Relaxed structures: Hf2ZrTaFe8

One point defect at a time was put into Hf2ZrTaFe8: Fe-on-Hf antisite (next to 12 Fe, 3 Hf and 1 Zr); Hf vacancy (next to 12 Fe, 3 Hf and 1 Ta). The perfect cell has 36 atoms. Its lattice was held, and the atoms relaxed.

Hf2ZrTaFe8 (P3m1), spin-polarized, relaxed in r2SCAN+rVV10:
{"group": "P3m1", "cell": {"a": 4.943, "c": 8.069}, "sites": [["Fe", "1b", "1/3", "2/3", 0.4396], ["Fe", "1b", "1/3", "2/3", 0.9391], ["Fe", "3d", 0.1657, 0.3313, 0.6875], ["Fe", "3d", 0.5013, 0.0027, 0.1902], ["Hf", "1a", 0, 0, 0.999], ["Hf", "1c", "2/3", "1/3", 0.8743], ["Ta", "1c", "2/3", "1/3", 0.4999], ["Zr", "1a", 0, 0, 0.3794]]}

A neutral Fe-on-Hf antisite (next to 12 Fe, 3 Hf and 1 Zr) in Hf2ZrTaFe8 (P3m1), 36-atom cell, spin-polarized, relaxed in r2SCAN:
{"group": "P31m", "cell": {"a": 8.594, "c": 8.098}, "sites": [["Fe", "1a", 0, 0, 0.0055], ["Fe", "3c", 0, 0.1642, 0.3125], ["Fe", "3c", 0, 0.3324, 0.0605], ["Fe", "3c", 0, 0.3326, 0.5596], ["Fe", "3c", 0, 0.5013, 0.8097], ["Fe", "6d", 0.1649, 0.8326, 0.8108], ["Fe", "6d", 0.1672, 0.5012, 0.3115], ["Hf", "2b", "1/3", "2/3", 0.002], ["Hf", "3c", 0, 0.6774, 0.1216], ["Ta", "3c", 0, 0.6677, 0.4991], ["Zr", "1a", 0, 0, 0.6335], ["Zr", "2b", "1/3", "2/3", 0.6208]]}

A neutral Fe-on-Hf antisite (next to 12 Fe, 3 Hf and 1 Zr) in Hf2ZrTaFe8 (P3m1), 36-atom cell, spin-polarized, relaxed in PBEsol:
{"group": "P31m", "cell": {"a": 8.365, "c": 7.898}, "sites": [["Fe", "1a", 0, 0, 0.0149], ["Fe", "3c", 0, 0.1638, 0.3154], ["Fe", "3c", 0, 0.3321, 0.5598], ["Fe", "3c", 0, 0.3339, 0.06], ["Fe", "3c", 0, 0.5023, 0.8087], ["Fe", "6d", 0.1657, 0.8323, 0.81], ["Fe", "6d", 0.1658, 0.5013, 0.3116], ["Hf", "2b", "1/3", "2/3", 0.0008], ["Hf", "3c", 0, 0.6808, 0.1194], ["Ta", "3c", 0, 0.6702, 0.4939], ["Zr", "1a", 0, 0, 0.6459], ["Zr", "2b", "1/3", "2/3", 0.6215]]}

A neutral Fe-on-Hf antisite (next to 12 Fe, 3 Hf and 1 Zr) in Hf2ZrTaFe8 (P3m1), 36-atom cell, spin-polarized, relaxed in r2SCAN+rVV10:
{"group": "P31m", "cell": {"a": 8.562, "c": 8.069}, "sites": [["Fe", "1a", 0, 0, 0.0058], ["Fe", "3c", 0, 0.1641, 0.3125], ["Fe", "3c", 0, 0.3324, 0.0605], ["Fe", "3c", 0, 0.3325, 0.5596], ["Fe", "3c", 0, 0.5013, 0.8097], ["Fe", "6d", 0.1648, 0.8326, 0.8108], ["Fe", "6d", 0.1672, 0.5012, 0.3114], ["Hf", "2b", "1/3", "2/3", 0.002], ["Hf", "3c", 0, 0.6773, 0.1215], ["Ta", "3c", 0, 0.6677, 0.499], ["Zr", "1a", 0, 0, 0.6336], ["Zr", "2b", "1/3", "2/3", 0.6209]]}

A neutral Hf vacancy (next to 12 Fe, 3 Hf and 1 Ta) in Hf2ZrTaFe8 (P3m1), 36-atom cell, spin-polarized, relaxed in r2SCAN:
{"group": "P31m", "cell": {"a": 8.594, "c": 8.098}, "sites": [["Fe", "3c", 0, 0.4954, 0.3131], ["Fe", "3c", 0, 0.6603, 0.0615], ["Fe", "3c", 0, 0.6627, 0.5601], ["Fe", "3c", 0, 0.835, 0.8046], ["Fe", "6d", 0.1651, 0.8314, 0.3135], ["Fe", "6d", 0.1664, 0.6625, 0.8111], ["Hf", "2b", "1/3", "2/3", 0.1251], ["Hf", "3c", 0, 0.308, 0.0097], ["Ta", "1a", 0, 0, 0.4665], ["Ta", "2b", "1/3", "2/3", 0.502], ["Zr", "3c", 0, 0.3288, 0.6217]]}

A neutral Hf vacancy (next to 12 Fe, 3 Hf and 1 Ta) in Hf2ZrTaFe8 (P3m1), 36-atom cell, spin-polarized, relaxed in PBEsol:
{"group": "P31m", "cell": {"a": 8.365, "c": 7.898}, "sites": [["Fe", "3c", 0, 0.4938, 0.315], ["Fe", "3c", 0, 0.6547, 0.0624], ["Fe", "3c", 0, 0.6619, 0.5603], ["Fe", "3c", 0, 0.8356, 0.8007], ["Fe", "6d", 0.1658, 0.6622, 0.8113], ["Fe", "6d", 0.1659, 0.829, 0.3148], ["Hf", "2b", "1/3", "2/3", 0.1198], ["Hf", "3c", 0, 0.2937, 0.0134], ["Ta", "1a", 0, 0, 0.4513], ["Ta", "2b", "1/3", "2/3", 0.4984], ["Zr", "3c", 0, 0.3265, 0.627]]}

A neutral Hf vacancy (next to 12 Fe, 3 Hf and 1 Ta) in Hf2ZrTaFe8 (P3m1), 36-atom cell, spin-polarized, relaxed in r2SCAN+rVV10:
{"group": "P31m", "cell": {"a": 8.562, "c": 8.069}, "sites": [["Fe", "3c", 0, 0.4955, 0.3131], ["Fe", "3c", 0, 0.6604, 0.0615], ["Fe", "3c", 0, 0.6628, 0.5601], ["Fe", "3c", 0, 0.8351, 0.8046], ["Fe", "6d", 0.1652, 0.8315, 0.3134], ["Fe", "6d", 0.1664, 0.6625, 0.8112], ["Hf", "2b", "1/3", "2/3", 0.125], ["Hf", "3c", 0, 0.3078, 0.0098], ["Ta", "1a", 0, 0, 0.4662], ["Ta", "2b", "1/3", "2/3", 0.5018], ["Zr", "3c", 0, 0.3288, 0.6219]]}
